Relaxed structures from a DFT study of these cases:
- solid Hf(C5Me5)(C7H15N2)(Me)2 (C7H15N2 has SMILES CCN=C[N-]C(C)(C)C); molecular crystal, 4 formula units per primitive cell, hypothetical packing copied from the Zr analogue, an ordered model of a disordered crystal
- gaseous Hf(C5Me5)(C7H15N2)(Me)2 (C7H15N2 has SMILES CCN=C[N-]C(C)(C)C); 4 formula units per primitive cell, hypothetical packing copied from the Zr analogue, an ordered model of a disordered crystal

They can include metastable forms, forms that only their symmetry keeps from distorting, and reference structures, such as a clean host or a free molecule. Many lattices were held, and may come from another functional.

The crystal (HfC19H36N2), relaxed in rev-vdW-DF2 with the lattice free:
{"group": "P2_1/c", "cell": {"a": 9.963, "b": 11.568, "c": 17.153, "beta": 101.46}, "sites": [["C", "4e", 0.0478, 0.0969, 0.6365], ["C", "4e", 0.05, 0.055, 0.8073], ["C", "4e", 0.0501, 0.6753, 0.9913], ["C", "4e", 0.095, 0.7002, 0.5103], ["C", "4e", 0.0957, 0.6211, 0.2291], ["C", "4e", 0.1478, 0.5004, 0.2588], ["C", "4e", 0.2491, 0.0642, 0.0806], ["C", "4e", 0.2545, 0.1332, 0.4713], ["C", "4e", 0.2865, 0.1646, 0.2549], ["C", "4e", 0.2895, 0.5125, 0.3122], ["C", "4e", 0.3433, 0.654, 0.8801], ["C", "4e", 0.3518, 0.1539, 0.1159], ["C", "4e", 0.372, 0.1975, 0.1956], ["C", "4e", 0.3947, 0.5349, 0.1113], ["C", "4e", 0.445, 0.6657, 0.7184], ["C", "4e", 0.4522, 0.2049, 0.0778], ["C", "4e", 0.4669, 0.7184, 0.8667], ["C", "4e", 0.4805, 0.1726, 0.9981], ["C", "4e", 0.4855, 0.2244, 0.7064], ["H", "4e", 0.0066, 0.1174, 0.3098], ["H", "4e", 0.0106, 0.6478, 0.5244], ["H", "4e", 0.0195, 0.6367, 0.0441], ["H", "4e", 0.0448, 0.0016, 0.8599], ["H", "4e", 0.0526, 0.5567, 0.8619], ["H", "4e", 0.055, 0.5634, 0.7279], ["H", "4e", 0.0866, 0.1419, 0.8277], ["H", "4e", 0.0883, 0.6779, 0.2798], ["H", "4e", 0.1297, 0.6596, 0.4595], ["H", "4e", 0.1382, 0.6241, 0.9802], ["H", "4e", 0.1565, 0.0676, 0.1063], ["H", "4e", 0.1671, 0.661, 0.1954], ["H", "4e", 0.1765, 0.1788, 0.2314], ["H", "4e", 0.1806, 0.6978, 0.562], ["H", "4e", 0.1836, 0.0608, 0.4506], ["H", "4e", 0.2049, 0.2128, 0.4434], ["H", "4e", 0.2173, 0.0743, 0.0156], ["H", "4e", 0.251, 0.7094, 0.8664], ["H", "4e", 0.2834, 0.5658, 0.3647], ["H", "4e", 0.2928, 0.5234, 0.5915], ["H", "4e", 0.2996, 0.0723, 0.271], ["H", "4e", 0.3142, 0.2144, 0.3104], ["H", "4e", 0.3145, 0.6017, 0.0934], ["H", "4e", 0.3235, 0.5765, 0.8423], ["H", "4e", 0.3298, 0.073, 0.8329], ["H", "4e", 0.3361, 0.6915, 0.7037], ["H", "4e", 0.3475, 0.1187, 0.4468], ["H", "4e", 0.3543, 0.6253, 0.9423], ["H", "4e", 0.3623, 0.5543, 0.2805], ["H", "4e", 0.3868, 0.1451, 0.9568], ["H", "4e", 0.4464, 0.5996, 0.4961], ["H", "4e", 0.4476, 0.5706, 0.7229], ["H", "4e", 0.4532, 0.5605, 0.1704], ["H", "4e", 0.4655, 0.5402, 0.0693], ["H", "4e", 0.4745, 0.7448, 0.5297], ["H", "4e", 0.491, 0.6905, 0.6677], ["Hf", "4e", 0.2918, 0.1378, 0.6049], ["N", "4e", 0.0626, 0.1657, 0.5768], ["N", "4e", 0.1597, 0.0761, 0.6912]]}

A free molecule (19 C, 36 H, 1 Hf and 2 N atoms), relaxed in rev-vdW-DF2:
58
pbc="F F F"
H -0.556 -4.244 -3.06
H 0.524 -3.557 -1.821
H 0.335 -2.73 -3.388
H -0.953 2.789 -2.842
H -2.514 3.624 -2.607
H -2.486 1.949 -3.198
H -1.371 2.894 0.887
H -1.959 4.169 -0.213
H -0.359 3.43 -0.484
H -4.001 1.204 -1.239
H -4.066 2.895 -0.686
H -3.531 1.611 0.434
H 1.771 2.901 -0.46
H 1.381 1.784 -1.787
H 3.07 2.017 -1.283
H 0.883 2.017 3.157
H 1.024 2.965 1.665
H 2.476 2.583 2.613
H 1.935 -0.644 -2.383
H 2.504 -2.157 -1.652
H 3.615 -0.781 -1.819
H 1.301 -1.742 3.653
H 1.135 -0.021 4.058
H 2.748 -0.759 3.955
H 3.567 -2.864 1.342
H 2.25 -3.338 0.249
H 1.949 -3.21 1.991
H -2.099 -2.288 -2.838
H -1.881 -3.122 -1.284
H -2.5 0.095 2.022
H -1.398 1.427 2.436
H -1.189 -0.17 3.183
H -0.489 -2.717 2.269
H -0.291 -3.354 0.62
H -1.834 -2.622 1.115
H -2.451 -0.132 -2.373
N -0.924 -1.258 -1.434
N -1.266 0.912 -0.921
C -0.196 -3.304 -2.614
C -1.995 2.658 -2.513
C -1.39 3.228 -0.16
C -3.496 1.955 -0.61
C 2.033 1.935 -0.911
C 1.507 2.182 2.266
C 2.571 -1.063 -1.588
C 1.742 -0.746 3.497
C 2.485 -2.751 1.149
C -1.361 -2.505 -2.04
C -2.038 2.168 -1.055
C -1.441 0.343 2.236
C -0.732 -2.53 1.207
C -1.611 -0.146 -1.65
C 1.923 0.814 0.079
C 1.707 0.917 1.487
C 2.179 -0.558 -0.232
C 1.825 -0.394 2.043
C 2.131 -1.305 0.984
Hf -0.195 -0.453 0.551
